Relaxed crystal structures

V3PdCu (I4mm), relaxed in r2SCAN:
{"group": "I4mm", "cell": {"a": 3.043, "c": 14.495}, "sites": [["V", "2a", 0, 0, 0], ["V", "2a", 0, 0, 0.1965], ["V", "2a", 0, 0, 0.5967], ["Pd", "2a", 0, 0, 0.8022], ["Cu", "2a", 0, 0, 0.4042]]}

V3PdCu (P4/nmm), relaxed in r2SCAN:
{"group": "P4/nmm", "origin": 2, "cell": {"a": 3, "c": 14.853}, "sites": [["Cu", "2c", 0.25, 0.25, 0.0409], ["Pd", "2c", 0.25, 0.25, 0.8535], ["V", "2c", 0.25, 0.25, 0.2522], ["V", "2c", 0.25, 0.25, 0.6497], ["V", "2c", 0.25, 0.25, 0.448]]}

V8Tc (R-3), relaxed in r2SCAN:
{"group": "R-3", "cell": {"a": 7.308, "c": 7.797}, "sites": [["Tc", "3a", 0, 0, 0], ["V", "6c", 0, 0, 0.3325], ["V", "18f", 0.3287, -0.004, 0.1083]]}

V (Pm-3n), relaxed in r2SCAN:
{"group": "Pm-3n", "cell": {"a": 4.764}, "sites": [["V", "2a", 0, 0, 0], ["V", "6c", 0.25, 0, 0.5]]}
